Relaxed structures: P63/mmc Ta3AlC2(0001) on I-42d CuAlS2(101)

11 cells of Ta3AlC2(0001) on 3 of CuAlS2(101), with [1-100] along [010]; the film is strained by +3.6% and −1.1% in the plane and −0.9% along its normal. The learned potential PET-MAD placed the film on the substrate, for up to three pairs of terminations. DFT then relaxed up to 6 Å on each side of the interface, with the rest of the substrate held and the rest of the film rigid, and the same atoms of each slab alone.

The interface (46 Al, 44 C, 24 Cu, 48 S and 66 Ta atoms), relaxed in r2SCAN+rVV10:
228
Lattice="5.2772 0 0 -2.6386 17.5555 0 0 0 50.4" pbc="T T F"
S 1.328 1.626 6.984
S 3.966 7.478 6.984
S 1.328 13.33 6.984
S 1.307 5.178 7.916
S -1.332 11.03 7.916
S 1.307 16.882 7.916
Al 2.225 3.203 8.142
Al -0.414 9.055 8.142
Al 2.225 14.907 8.142
Al 0.011 0.973 8.622
Al 2.65 6.825 8.622
Al 0.011 12.676 8.622
S 4.05 2.791 9.325
S 1.412 8.643 9.325
S -1.227 14.494 9.325
Cu 0.157 4.574 9.785
Cu 2.795 10.426 9.785
Cu 0.156 16.278 9.785
S 1.29 0.417 10.439
S 3.929 6.269 10.439
S 1.29 12.121 10.439
Cu 2.597 2.208 10.988
Cu -0.042 8.059 10.988
Cu 2.597 13.911 10.988
S 1.332 4.004 11.665
S -1.307 9.855 11.665
S 1.332 15.707 11.665
Al 2.639 5.755 12.213
Al 0 11.607 12.213
Al 2.639 17.459 12.213
S 3.993 1.663 12.801
S 1.354 7.515 12.801
S -1.284 13.367 12.801
Al 0 3.424 13.39
Al 2.639 9.276 13.39
Al 0 15.128 13.39
S 3.958 5.169 13.948
S 1.319 11.02 13.948
S -1.319 16.872 13.948
Cu 2.639 1.093 14.568
Cu 0 6.945 14.568
Cu 2.639 12.797 14.568
S 1.284 2.853 15.157
S 3.923 8.705 15.157
S 1.284 14.557 15.157
Cu 2.639 4.614 15.745
Cu 0 10.466 15.745
Cu 2.639 16.317 15.745
S 3.958 0.538 16.365
S 1.319 6.39 16.365
S -1.319 12.242 16.365
Al 0 2.283 16.923
Al 2.639 8.134 16.923
Al 0 13.986 16.923
S 3.993 4.043 17.512
S 1.354 9.895 17.512
S -1.284 15.747 17.512
Al 0 5.803 18.1
Al 2.639 11.655 18.1
Al 0 17.507 18.1
S 1.319 1.696 18.658
S 3.958 7.548 18.658
S 1.319 13.4 18.658
Cu 2.639 3.472 19.278
Cu 0 9.324 19.278
Cu 2.639 15.176 19.278
S 1.28 5.254 19.849
S -1.328 11.125 19.806
S 1.285 16.943 19.852
Cu 0.014 1.131 20.47
Cu 2.745 6.937 20.521
Cu 0.061 12.845 20.519
S 1.37 8.695 21.044
S 3.945 2.897 21.106
S -1.281 14.607 21.136
Al 2.597 10.535 21.512
Al -0.104 4.753 21.56
Al 0.009 16.406 21.637
S 1.285 0.544 22.291
S 1.39 12.272 22.349
S 3.953 6.439 22.437
Al 2.467 2.396 22.748
Al 0.035 8.218 22.828
S -1.006 10.168 22.898
Al 2.719 14.005 22.927
S 1.356 4.297 23.165
S 1.545 15.935 23.233
Cu 3.08 5.495 24.613
Cu 1 11.558 24.635
Cu -2.24 17.296 24.578
Cu 3.379 10.042 24.834
Cu -0.012 3.787 24.854
S 1.005 8.224 24.913
S -1.61 13.341 24.902
Cu 0.089 16.232 24.857
S 2.857 1.971 24.963
Ta 1.887 0.428 26.726
Ta 1.916 3.587 26.727
Ta -0.774 11.59 26.727
Ta 4.504 1.996 26.77
Ta -0.777 5.253 26.831
Ta 1.878 6.786 26.78
Ta -0.784 8.41 26.764
Ta 1.819 9.99 26.766
Ta 1.863 13.181 26.751
Ta -0.77 14.776 26.792
Ta 1.901 16.352 26.804
C 3.672 0.396 27.981
C 1.053 2.021 27.97
C 3.672 3.609 27.973
C 1.02 5.216 27.989
C 3.643 6.831 28.013
C 0.986 8.388 27.996
C 3.635 9.996 27.999
C 0.999 11.599 27.998
C -1.647 13.163 27.987
C 1.017 14.764 28.002
C -1.62 16.364 28.006
Ta 0.17 0.419 29.28
Ta 2.809 2.008 29.321
Ta 0.173 3.608 29.253
Ta 2.785 5.202 29.3
Ta 0.142 6.8 29.32
Ta 2.782 8.393 29.304
Ta 0.142 9.996 29.31
Ta 2.783 11.585 29.288
Ta 0.147 13.185 29.31
Ta 2.782 14.773 29.313
Ta 0.159 16.376 29.295
C 1.933 0.42 30.608
C 4.573 2.015 30.608
C 1.931 3.602 30.601
C -0.71 5.197 30.609
C 1.926 6.8 30.613
C -0.717 8.399 30.611
C 1.92 9.994 30.614
C -0.718 11.589 30.61
C 1.922 13.181 30.609
C -0.711 14.782 30.614
C 1.933 16.384 30.607
Ta 3.712 0.419 31.853
Ta 1.073 2.015 31.853
Ta 3.712 3.611 31.853
Ta 1.073 5.207 31.853
Ta 3.712 6.803 31.853
Ta 1.073 8.399 31.853
Ta 3.712 9.995 31.853
Ta 1.073 11.591 31.853
Ta -1.566 13.187 31.853
Ta 1.073 14.782 31.853
Ta -1.565 16.378 31.853
Al 0.215 0.417 34.056
Al 2.853 2.013 34.056
Al 0.215 3.609 34.056
Al 2.853 5.204 34.056
Al 0.215 6.8 34.056
Al 2.853 8.396 34.056
Al 0.215 9.992 34.056
Al 2.853 11.588 34.056
Al 0.215 13.184 34.056
Al 2.853 14.78 34.056
Al 0.215 16.376 34.056
Ta 3.713 0.416 36.261
Ta 1.074 2.012 36.261
Ta 3.713 3.608 36.261
Ta 1.074 5.204 36.261
Ta 3.713 6.8 36.261
Ta 1.074 8.396 36.261
Ta 3.713 9.992 36.261
Ta 1.074 11.588 36.261
Ta -1.564 13.184 36.261
Ta 1.074 14.78 36.261
Ta -1.564 16.376 36.261
C 1.932 0.416 37.502
C 4.57 2.012 37.502
C 1.932 3.608 37.502
C -0.707 5.204 37.502
C 1.932 6.8 37.502
C -0.707 8.396 37.502
C 1.932 9.992 37.502
C -0.707 11.588 37.502
C 1.932 13.184 37.502
C -0.707 14.78 37.502
C 1.932 16.376 37.502
Ta 0.158 0.416 38.801
Ta 2.796 2.012 38.801
Ta 0.158 3.608 38.801
Ta 2.796 5.204 38.801
Ta 0.158 6.8 38.801
Ta 2.796 8.396 38.801
Ta 0.158 9.992 38.801
Ta 2.796 11.588 38.801
Ta 0.158 13.184 38.801
Ta 2.796 14.78 38.801
Ta 0.158 16.376 38.801
C 3.661 0.415 40.101
C 1.023 2.011 40.101
C 3.661 3.607 40.101
C 1.023 5.203 40.101
C 3.661 6.799 40.101
C 1.023 8.395 40.101
C 3.661 9.991 40.101
C 1.023 11.587 40.101
C -1.616 13.183 40.101
C 1.023 14.779 40.101
C -1.616 16.375 40.101
Ta 1.882 0.416 41.32
Ta 4.52 2.012 41.32
Ta 1.882 3.608 41.32
Ta -0.757 5.204 41.32
Ta 1.882 6.8 41.32
Ta -0.757 8.396 41.32
Ta 1.882 9.992 41.32
Ta -0.757 11.588 41.32
Ta 1.882 13.184 41.32
Ta -0.757 14.78 41.32
Ta 1.882 16.376 41.32
Al 0.116 0.414 43.496
Al 2.755 2.01 43.496
Al 0.116 3.606 43.496
Al 2.755 5.202 43.496
Al 0.116 6.798 43.496
Al 2.755 8.394 43.496
Al 0.116 9.99 43.496
Al 2.755 11.586 43.496
Al 0.116 13.182 43.496
Al 2.755 14.778 43.496
Al 0.116 16.374 43.496

The strained slab of P63/mmc Ta3AlC2(0001) alone (22 Al, 44 C and 66 Ta atoms), relaxed in r2SCAN+rVV10:
132
Lattice="5.2772 0 0 -2.6386 17.5555 0 0 0 30.24" pbc="T T F"
Ta 1.86 0.449 6.789
Ta 4.498 2.045 6.789
Ta 1.86 3.641 6.789
Ta -0.779 5.237 6.789
Ta 1.86 6.833 6.789
Ta -0.779 8.428 6.789
Ta 1.86 10.024 6.789
Ta -0.779 11.621 6.789
Ta 1.86 13.216 6.789
Ta -0.779 14.812 6.789
Ta 1.86 16.408 6.789
C 3.64 0.449 7.956
C 1.001 2.045 7.956
C 3.639 3.641 7.956
C 1.001 5.237 7.956
C 3.64 6.833 7.956
C 1.001 8.429 7.956
C 3.639 10.025 7.956
C 1.001 11.621 7.956
C -1.638 13.216 7.956
C 1.001 14.813 7.956
C -1.638 16.408 7.956
Ta 0.136 0.449 9.27
Ta 2.775 2.045 9.27
Ta 0.136 3.641 9.27
Ta 2.775 5.237 9.27
Ta 0.136 6.833 9.27
Ta 2.775 8.429 9.27
Ta 0.136 10.025 9.27
Ta 2.775 11.621 9.27
Ta 0.136 13.217 9.27
Ta 2.775 14.813 9.27
Ta 0.136 16.409 9.27
C 1.911 0.45 10.595
C 4.55 2.046 10.595
C 1.911 3.642 10.595
C -0.727 5.238 10.595
C 1.911 6.834 10.595
C -0.727 8.43 10.595
C 1.911 10.025 10.595
C -0.727 11.622 10.595
C 1.911 13.217 10.595
C -0.727 14.813 10.595
C 1.912 16.409 10.595
Ta 3.694 0.45 11.824
Ta 1.056 2.046 11.824
Ta 3.694 3.642 11.824
Ta 1.056 5.238 11.824
Ta 3.694 6.834 11.824
Ta 1.056 8.43 11.824
Ta 3.694 10.026 11.824
Ta 1.056 11.622 11.824
Ta -1.583 13.218 11.824
Ta 1.056 14.814 11.824
Ta -1.583 16.41 11.824
Al 0.197 0.448 14.028
Al 2.836 2.044 14.028
Al 0.197 3.64 14.028
Al 2.836 5.236 14.028
Al 0.197 6.832 14.028
Al 2.836 8.428 14.028
Al 0.197 10.024 14.028
Al 2.836 11.62 14.028
Al 0.197 13.216 14.028
Al 2.836 14.812 14.028
Al 0.197 16.408 14.028
Ta 3.695 0.448 16.233
Ta 1.057 2.043 16.233
Ta 3.695 3.639 16.233
Ta 1.057 5.235 16.233
Ta 3.695 6.831 16.233
Ta 1.057 8.427 16.233
Ta 3.695 10.023 16.233
Ta 1.057 11.619 16.233
Ta -1.582 13.215 16.233
Ta 1.057 14.811 16.233
Ta -1.582 16.407 16.233
C 1.914 0.448 17.474
C 4.553 2.044 17.474
C 1.914 3.64 17.474
C -0.724 5.236 17.474
C 1.914 6.832 17.474
C -0.725 8.428 17.474
C 1.914 10.024 17.474
C -0.724 11.62 17.474
C 1.914 13.216 17.474
C -0.725 14.811 17.474
C 1.914 16.407 17.474
Ta 0.14 0.448 18.772
Ta 2.779 2.044 18.772
Ta 0.14 3.64 18.772
Ta 2.779 5.236 18.772
Ta 0.14 6.832 18.772
Ta 2.779 8.428 18.772
Ta 0.14 10.024 18.772
Ta 2.779 11.62 18.772
Ta 0.14 13.216 18.772
Ta 2.779 14.811 18.772
Ta 0.14 16.407 18.772
C 3.644 0.447 20.072
C 1.005 2.043 20.072
C 3.644 3.639 20.072
C 1.005 5.235 20.072
C 3.644 6.831 20.072
C 1.005 8.427 20.072
C 3.644 10.023 20.072
C 1.005 11.618 20.072
C -1.633 13.214 20.072
C 1.005 14.81 20.072
C -1.633 16.406 20.072
Ta 1.864 0.448 21.292
Ta 4.503 2.044 21.292
Ta 1.864 3.64 21.292
Ta -0.774 5.236 21.292
Ta 1.864 6.832 21.292
Ta -0.774 8.428 21.292
Ta 1.864 10.024 21.292
Ta -0.774 11.62 21.292
Ta 1.864 13.216 21.292
Ta -0.774 14.811 21.292
Ta 1.864 16.407 21.292
Al 0.099 0.446 23.468
Al 2.737 2.042 23.468
Al 0.099 3.638 23.468
Al 2.737 5.234 23.468
Al 0.099 6.83 23.468
Al 2.737 8.425 23.468
Al 0.099 10.021 23.468
Al 2.737 11.617 23.468
Al 0.099 13.213 23.468
Al 2.737 14.809 23.468
Al 0.099 16.405 23.468

The interface (46 Al, 44 C, 24 Cu, 48 S and 66 Ta atoms), relaxed in r2SCAN+rVV10:
228
Lattice="5.2772 0 0 -2.6386 17.5555 0 0 0 50.4" pbc="T T F"
S 3.625 3.98 7.104
S 0.986 9.832 7.104
S -1.652 15.684 7.104
Cu -0.097 2.683 7.713
Cu 2.542 8.535 7.713
Cu -0.097 14.387 7.713
Cu -0.326 5.254 8.342
Cu 2.312 11.106 8.342
Cu -0.326 16.958 8.342
S 1.429 1.525 8.643
S 4.068 7.377 8.643
S 1.43 13.229 8.643
Al 2.724 3.387 9.046
Al 0.085 9.239 9.046
Al 2.724 15.091 9.046
S 1.389 5.112 9.76
S -1.249 10.964 9.76
S 1.389 16.816 9.76
Al -0.009 1.062 10.342
Al 2.629 6.914 10.342
Al -0.009 12.766 10.342
S 3.947 2.801 10.899
S 1.308 8.653 10.899
S -1.331 14.505 10.899
Cu -0.001 4.571 11.503
Cu 2.637 10.423 11.503
Cu -0.001 16.274 11.503
S 1.285 0.474 12.098
S 3.923 6.326 12.098
S 1.285 12.177 12.098
Cu 2.639 2.234 12.687
Cu 0 8.086 12.687
Cu 2.639 13.938 12.687
S 1.319 4.01 13.307
S -1.319 9.862 13.307
S 1.319 15.714 13.307
Al 2.639 5.755 13.864
Al 0 11.607 13.864
Al 2.639 17.459 13.864
S 3.993 1.663 14.453
S 1.354 7.515 14.453
S -1.284 13.367 14.453
Al 0 3.424 15.042
Al 2.639 9.276 15.042
Al 0 15.128 15.042
S 3.958 5.169 15.6
S 1.319 11.02 15.6
S -1.319 16.872 15.6
Cu 2.639 1.093 16.22
Cu 0 6.945 16.22
Cu 2.639 12.797 16.22
S 1.284 2.853 16.808
S 3.923 8.705 16.808
S 1.284 14.557 16.808
Cu 2.639 4.614 17.397
Cu 0 10.466 17.397
Cu 2.639 16.317 17.397
S 3.958 0.538 18.017
S 1.319 6.39 18.017
S -1.319 12.242 18.017
Al 0 2.283 18.575
Al 2.639 8.134 18.575
Al 0 13.986 18.575
S 3.993 4.043 19.163
S 1.354 9.895 19.163
S -1.284 15.747 19.163
Al 0.004 5.823 19.743
Al 2.646 11.655 19.767
Al 0.022 17.474 19.781
S 1.33 1.678 20.315
S 3.942 7.538 20.32
S 1.317 13.396 20.323
Cu 2.559 3.495 20.846
Cu -0.116 9.374 20.866
Cu 2.594 15.206 20.944
S 1.419 5.355 21.434
S -1.404 11.122 21.594
S 1.185 16.914 21.655
Cu 4.98 1.233 21.769
Cu 0.054 12.829 22.157
Cu 2.779 7.082 22.295
S 4.003 3.059 22.549
S 1.246 8.776 22.583
S -1.323 14.596 22.681
Al 0.105 4.757 23.121
Al 2.398 10.56 23.248
Al -0.063 16.238 23.504
S 4.266 6.462 23.996
S 1.313 12.36 24.073
Al 0.614 8.001 24.622
Al -1.878 13.383 24.559
Al 3.414 2.887 24.694
S 1.251 3.683 24.747
S 1.507 0.185 24.865
S 3.405 9.473 24.952
S 1.585 15.805 24.968
Ta -0.306 6.359 26.749
Ta 2.358 8.008 26.748
Ta 2.394 11.155 26.685
Ta -0.264 12.784 26.7
Ta -0.248 15.963 26.703
Ta 2.391 17.524 26.68
Ta 2.401 1.541 26.815
Ta -0.274 3.184 26.777
Ta 2.348 4.791 26.75
Ta -0.302 9.563 26.816
Ta 2.38 14.381 26.857
C 4.158 1.569 28.002
C 1.532 3.191 27.984
C 4.134 4.767 27.982
C 1.471 6.379 27.98
C -1.125 7.965 27.99
C 1.538 9.574 27.974
C -1.148 11.204 27.951
C 1.518 12.77 27.975
C -1.11 14.351 27.995
C 1.492 15.99 27.999
C -1.139 17.518 27.995
Ta 0.656 11.173 29.231
Ta 0.629 1.598 29.308
Ta 3.273 3.205 29.308
Ta 0.642 4.782 29.284
Ta 3.277 6.386 29.275
Ta 0.643 7.966 29.274
Ta 3.285 9.569 29.322
Ta 3.283 12.743 29.285
Ta 0.624 14.344 29.317
Ta -1.993 15.943 29.297
Ta 0.646 17.55 29.302
C 2.416 1.595 30.601
C -0.221 3.191 30.603
C 2.413 4.794 30.597
C -0.225 6.381 30.591
C 2.421 7.976 30.591
C -0.218 9.579 30.594
C 2.41 11.162 30.589
C -0.22 12.752 30.593
C 2.417 14.353 30.598
C -0.221 15.954 30.603
C 2.423 17.551 30.6
Ta 1.555 -0.002 31.842
Ta 4.194 1.594 31.842
Ta 1.555 3.19 31.842
Ta 4.194 4.786 31.842
Ta 1.555 6.382 31.842
Ta -1.083 7.978 31.842
Ta 1.555 9.574 31.842
Ta -1.083 11.17 31.842
Ta 1.555 12.766 31.842
Ta -1.083 14.362 31.842
Ta 1.555 15.958 31.842
Al 0.697 1.592 34.046
Al 3.335 3.188 34.046
Al 0.697 4.784 34.046
Al 3.336 6.38 34.046
Al 0.697 7.976 34.046
Al 3.336 9.572 34.046
Al 0.697 11.168 34.046
Al 3.335 12.764 34.046
Al 0.697 14.36 34.046
Al -1.942 15.956 34.046
Al 0.697 17.552 34.046
Ta 4.195 1.592 36.251
Ta 1.556 3.188 36.251
Ta 4.195 4.784 36.251
Ta 1.556 6.38 36.251
Ta -1.082 7.975 36.251
Ta 1.556 9.571 36.251
Ta -1.082 11.167 36.251
Ta 1.556 12.763 36.251
Ta -1.082 14.359 36.251
Ta 1.556 15.955 36.251
Ta -1.082 17.551 36.251
C 2.414 1.592 37.492
C -0.225 3.188 37.492
C 2.414 4.784 37.492
C -0.225 6.38 37.492
C 2.414 7.976 37.492
C -0.225 9.572 37.492
C 2.414 11.168 37.492
C -0.225 12.764 37.492
C 2.414 14.36 37.492
C -0.225 15.956 37.492
C 2.414 17.552 37.492
Ta 0.64 1.592 38.791
Ta 3.279 3.188 38.791
Ta 0.64 4.784 38.791
Ta 3.279 6.38 38.791
Ta 0.64 7.976 38.791
Ta 3.279 9.572 38.791
Ta 0.64 11.168 38.791
Ta 3.279 12.764 38.791
Ta 0.64 14.36 38.791
Ta -1.999 15.956 38.791
Ta 0.64 17.552 38.791
C 4.143 1.591 40.09
C 1.505 3.187 40.09
C 4.143 4.783 40.09
C 1.505 6.379 40.09
C -1.134 7.975 40.09
C 1.505 9.571 40.09
C -1.134 11.167 40.09
C 1.505 12.763 40.09
C -1.134 14.359 40.09
C 1.505 15.955 40.09
C -1.134 17.55 40.09
Ta 2.364 1.592 41.31
Ta -0.275 3.188 41.31
Ta 2.364 4.784 41.31
Ta -0.275 6.38 41.31
Ta 2.364 7.976 41.31
Ta -0.275 9.572 41.31
Ta 2.364 11.168 41.31
Ta -0.275 12.764 41.31
Ta 2.364 14.36 41.31
Ta -0.275 15.956 41.31
Ta 2.364 17.552 41.31
Al 0.599 1.59 43.486
Al 3.237 3.186 43.486
Al 0.599 4.782 43.486
Al 3.237 6.378 43.486
Al 0.598 7.974 43.486
Al 3.237 9.57 43.486
Al 0.598 11.166 43.486
Al 3.237 12.762 43.486
Al 0.598 14.357 43.486
Al -2.04 15.954 43.486
Al 0.598 17.549 43.486

The interface (46 Al, 44 C, 24 Cu, 48 S and 66 Ta atoms), relaxed in r2SCAN+rVV10:
228
Lattice="5.2772 0 0 -2.6386 17.5555 0 0 0 50.4" pbc="T T F"
S 1.328 1.626 7.147
S 3.966 7.478 7.147
S 1.328 13.33 7.147
S 1.307 5.178 8.079
S -1.332 11.03 8.079
S 1.307 16.882 8.079
Al 2.225 3.203 8.305
Al -0.414 9.055 8.305
Al 2.225 14.907 8.305
Al 0.011 0.973 8.785
Al 2.65 6.825 8.785
Al 0.011 12.676 8.785
S 4.05 2.791 9.488
S 1.412 8.643 9.488
S -1.227 14.494 9.488
Cu 0.157 4.574 9.948
Cu 2.795 10.426 9.948
Cu 0.156 16.278 9.948
S 1.29 0.417 10.602
S 3.929 6.269 10.602
S 1.29 12.121 10.602
Cu 2.597 2.208 11.151
Cu -0.042 8.059 11.151
Cu 2.597 13.911 11.151
S 1.332 4.004 11.828
S -1.307 9.855 11.828
S 1.332 15.707 11.828
Al 2.639 5.755 12.376
Al 0 11.607 12.376
Al 2.639 17.459 12.376
S 3.993 1.663 12.964
S 1.354 7.515 12.964
S -1.284 13.367 12.964
Al 0 3.424 13.553
Al 2.639 9.276 13.553
Al 0 15.128 13.553
S 3.958 5.169 14.111
S 1.319 11.02 14.111
S -1.319 16.872 14.111
Cu 2.639 1.093 14.731
Cu 0 6.945 14.731
Cu 2.639 12.797 14.731
S 1.284 2.853 15.32
S 3.923 8.705 15.32
S 1.284 14.557 15.32
Cu 2.639 4.614 15.909
Cu 0 10.466 15.909
Cu 2.639 16.317 15.909
S 3.958 0.538 16.528
S 1.319 6.39 16.528
S -1.319 12.242 16.528
Al 0 2.283 17.086
Al 2.639 8.134 17.086
Al 0 13.986 17.086
S 3.993 4.043 17.675
S 1.354 9.895 17.675
S -1.284 15.747 17.675
Al 0 5.803 18.264
Al 2.639 11.655 18.264
Al 0 17.507 18.264
S 1.319 1.696 18.821
S 3.958 7.548 18.821
S 1.319 13.4 18.821
Cu 2.639 3.472 19.441
Cu 0 9.324 19.441
Cu 2.639 15.176 19.441
S 1.313 5.242 19.989
S -1.333 11.098 20.024
S 1.271 16.934 20.057
Cu 2.636 7.003 20.616
Cu 0.037 1.115 20.67
Cu 0.038 12.833 20.668
S 3.958 2.907 21.192
S 1.365 8.798 21.217
S -1.333 14.603 21.237
Al 0.01 4.662 21.731
Al 2.704 10.518 21.817
Al -0.047 16.372 21.813
S 4.052 6.45 22.322
S 1.309 0.539 22.507
S 1.345 12.208 22.463
Al 2.593 2.37 22.932
Al 0.109 8.145 22.976
Al 2.606 14.008 22.959
S 1.425 4.236 23.417
S -1.173 9.949 23.535
S 1.279 15.747 23.56
Cu 3.165 5.806 24.37
S 4.117 2.047 24.524
Cu 2.601 17.487 24.483
S 1.571 7.524 24.601
Cu 0.704 11.159 24.557
S -1.431 13.377 24.726
Cu -0.224 4.308 25.027
Cu 2.606 9.572 25.269
Cu 0.391 14.54 25.413
Al 1.07 0.015 26.614
Al 3.409 4.959 26.643
Al 0.931 6.488 26.612
Al -1.674 11.457 26.641
Al 1.229 16.445 26.619
Al 3.639 1.766 26.713
Al 3.651 7.841 26.677
Al 0.643 9.75 26.654
Al 1.058 12.523 26.667
Al -2.148 14.424 26.687
Al 1.041 3.128 26.75
Ta 2.713 9.643 28.734
Ta 0.128 14.461 28.692
Ta 2.758 0.098 28.815
Ta 0.116 1.666 28.835
Ta 2.755 3.289 28.829
Ta 0.089 4.861 28.799
Ta 2.716 6.463 28.827
Ta 0.09 8.051 28.798
Ta 2.721 12.822 28.839
Ta 0.059 11.26 28.858
Ta 2.766 16.045 28.85
C -0.733 16.026 30.047
C 4.521 0.081 30.083
C 1.887 1.679 30.078
C 4.524 3.277 30.074
C 1.86 4.866 30.073
C -0.767 6.457 30.063
C 1.867 8.082 30.051
C -0.795 9.646 30.054
C 1.864 11.228 30.069
C -0.759 12.89 30.053
C 1.856 14.446 30.052
Ta -1.622 14.447 31.346
Ta 1.014 0.083 31.377
Ta 3.649 1.679 31.369
Ta 1.013 3.275 31.368
Ta 3.649 4.871 31.369
Ta 1.005 6.467 31.367
Ta 3.646 8.065 31.353
Ta 1.01 9.658 31.356
Ta -1.643 11.251 31.379
Ta 1 12.86 31.361
Ta 1.01 16.038 31.356
C 2.784 0.083 32.667
C 0.146 1.679 32.667
C 2.784 3.275 32.667
C 0.146 4.871 32.667
C 2.784 6.466 32.667
C 0.146 8.062 32.667
C 2.784 9.658 32.667
C 0.146 11.254 32.667
C 2.784 12.85 32.667
C 0.146 14.446 32.667
C 2.784 16.042 32.667
Ta 4.566 0.083 33.907
Ta 1.927 1.679 33.907
Ta 4.566 3.275 33.907
Ta 1.927 4.871 33.907
Ta -0.711 6.467 33.907
Ta 1.927 8.063 33.907
Ta -0.711 9.659 33.907
Ta 1.927 11.255 33.907
Ta -0.711 12.851 33.907
Ta 1.927 14.446 33.907
Ta -0.711 16.042 33.907
Al 1.062 0.082 36.107
Al 3.701 1.678 36.107
Al 1.062 3.274 36.107
Al 3.701 4.87 36.107
Al 1.062 6.466 36.107
Al 3.701 8.062 36.107
Al 1.062 9.658 36.107
Al -1.577 11.254 36.107
Al 1.062 12.85 36.107
Al -1.577 14.446 36.107
Al 1.062 16.042 36.107
Ta 4.565 0.084 38.311
Ta 1.926 1.679 38.311
Ta 4.565 3.275 38.311
Ta 1.926 4.871 38.311
Ta -0.712 6.467 38.311
Ta 1.926 8.063 38.311
Ta -0.712 9.659 38.311
Ta 1.926 11.255 38.311
Ta -0.712 12.851 38.311
Ta 1.926 14.447 38.311
Ta -0.712 16.043 38.311
C 2.778 0.083 39.538
C 0.139 1.679 39.538
C 2.778 3.275 39.538
C 0.139 4.871 39.538
C 2.778 6.467 39.538
C 0.139 8.063 39.538
C 2.778 9.659 39.538
C 0.139 11.255 39.538
C 2.778 12.851 39.538
C 0.139 14.447 39.538
C 2.778 16.043 39.538
Ta 0.997 0.087 40.847
Ta 3.635 1.682 40.847
Ta 0.997 3.278 40.847
Ta 3.635 4.874 40.847
Ta 0.997 6.47 40.847
Ta 3.635 8.066 40.847
Ta 0.997 9.662 40.847
Ta -1.642 11.258 40.847
Ta 0.997 12.854 40.847
Ta -1.642 14.45 40.847
Ta 0.997 16.046 40.847
C 4.51 0.087 42.145
C 1.872 1.683 42.145
C 4.51 3.279 42.145
C 1.872 4.875 42.145
C -0.767 6.471 42.145
C 1.872 8.067 42.145
C -0.767 9.663 42.145
C 1.872 11.259 42.145
C -0.767 12.855 42.145
C 1.872 14.451 42.145
C -0.767 16.047 42.145
Ta 2.743 0.087 43.364
Ta 0.104 1.683 43.364
Ta 2.743 3.279 43.364
Ta 0.104 4.875 43.364
Ta 2.743 6.471 43.364
Ta 0.104 8.066 43.364
Ta 2.743 9.662 43.364
Ta 0.104 11.258 43.364
Ta 2.743 12.854 43.364
Ta 0.104 14.45 43.364
Ta 2.743 16.046 43.364

The strained slab of P63/mmc Ta3AlC2(0001) alone (22 Al, 44 C and 66 Ta atoms), relaxed in r2SCAN+rVV10:
132
Lattice="5.2772 0 0 -2.6386 17.5555 0 0 0 30.24" pbc="T T F"
Al 0.961 0.091 6.718
Al 3.599 1.687 6.718
Al 0.961 3.284 6.718
Al 3.599 4.879 6.718
Al 0.961 6.475 6.717
Al 3.598 8.071 6.718
Al 0.962 9.667 6.718
Al -1.679 11.263 6.718
Al 0.961 12.859 6.718
Al -1.679 14.455 6.718
Al 0.961 16.051 6.718
Ta 2.742 0.092 8.911
Ta 0.103 1.688 8.911
Ta 2.742 3.284 8.911
Ta 0.103 4.88 8.911
Ta 2.742 6.476 8.911
Ta 0.103 8.072 8.91
Ta 2.742 9.668 8.911
Ta 0.103 11.263 8.911
Ta 2.742 12.859 8.911
Ta 0.103 14.455 8.911
Ta 2.742 16.051 8.911
C 4.514 0.092 10.159
C 1.876 1.687 10.16
C 4.514 3.283 10.159
C 1.876 4.879 10.16
C -0.763 6.475 10.159
C 1.876 8.071 10.16
C -0.763 9.667 10.159
C 1.876 11.263 10.16
C -0.763 12.859 10.159
C 1.876 14.455 10.16
C -0.763 16.051 10.16
Ta 1.011 0.092 11.471
Ta 3.65 1.687 11.471
Ta 1.011 3.283 11.471
Ta 3.65 4.879 11.471
Ta 1.011 6.475 11.471
Ta 3.65 8.071 11.471
Ta 1.011 9.667 11.471
Ta -1.628 11.263 11.471
Ta 1.011 12.859 11.471
Ta -1.628 14.455 11.471
Ta 1.011 16.051 11.471
C 2.785 0.092 12.765
C 0.147 1.688 12.765
C 2.785 3.284 12.765
C 0.147 4.88 12.765
C 2.785 6.476 12.765
C 0.147 8.072 12.765
C 2.785 9.667 12.765
C 0.147 11.263 12.765
C 2.785 12.859 12.765
C 0.147 14.455 12.765
C 2.785 16.051 12.765
Ta 4.567 0.092 14.005
Ta 1.928 1.688 14.005
Ta 4.567 3.284 14.005
Ta 1.928 4.88 14.005
Ta -0.71 6.476 14.005
Ta 1.928 8.072 14.005
Ta -0.71 9.668 14.005
Ta 1.928 11.264 14.005
Ta -0.71 12.86 14.005
Ta 1.928 14.456 14.005
Ta -0.71 16.052 14.005
Al 1.063 0.092 16.205
Al 3.702 1.687 16.205
Al 1.063 3.283 16.205
Al 3.702 4.879 16.205
Al 1.063 6.475 16.205
Al 3.702 8.071 16.205
Al 1.063 9.667 16.205
Al -1.576 11.263 16.205
Al 1.063 12.859 16.205
Al -1.576 14.455 16.205
Al 1.063 16.051 16.205
Ta 4.566 0.093 18.409
Ta 1.927 1.688 18.409
Ta 4.566 3.284 18.409
Ta 1.927 4.88 18.409
Ta -0.711 6.476 18.409
Ta 1.927 8.072 18.409
Ta -0.711 9.668 18.409
Ta 1.927 11.264 18.409
Ta -0.711 12.86 18.409
Ta 1.927 14.456 18.409
Ta -0.711 16.052 18.409
C 2.779 0.092 19.636
C 0.14 1.688 19.636
C 2.779 3.284 19.636
C 0.14 4.88 19.636
C 2.779 6.476 19.636
C 0.14 8.072 19.636
C 2.779 9.668 19.636
C 0.14 11.264 19.636
C 2.779 12.86 19.636
C 0.14 14.456 19.636
C 2.779 16.052 19.636
Ta 0.998 0.096 20.945
Ta 3.636 1.692 20.945
Ta 0.998 3.288 20.945
Ta 3.636 4.883 20.945
Ta 0.998 6.479 20.945
Ta 3.636 8.075 20.945
Ta 0.998 9.671 20.945
Ta -1.641 11.267 20.945
Ta 0.998 12.863 20.945
Ta -1.641 14.459 20.945
Ta 0.998 16.055 20.945
C 4.511 0.096 22.243
C 1.873 1.692 22.243
C 4.511 3.288 22.243
C 1.873 4.884 22.243
C -0.766 6.48 22.243
C 1.873 8.076 22.243
C -0.766 9.672 22.243
C 1.873 11.268 22.243
C -0.766 12.864 22.243
C 1.873 14.46 22.243
C -0.766 16.056 22.243
Ta 2.744 0.096 23.462
Ta 0.105 1.692 23.462
Ta 2.744 3.288 23.462
Ta 0.105 4.884 23.462
Ta 2.744 6.48 23.462
Ta 0.105 8.075 23.462
Ta 2.744 9.672 23.462
Ta 0.105 11.267 23.462
Ta 2.744 12.863 23.462
Ta 0.105 14.459 23.462
Ta 2.744 16.055 23.462
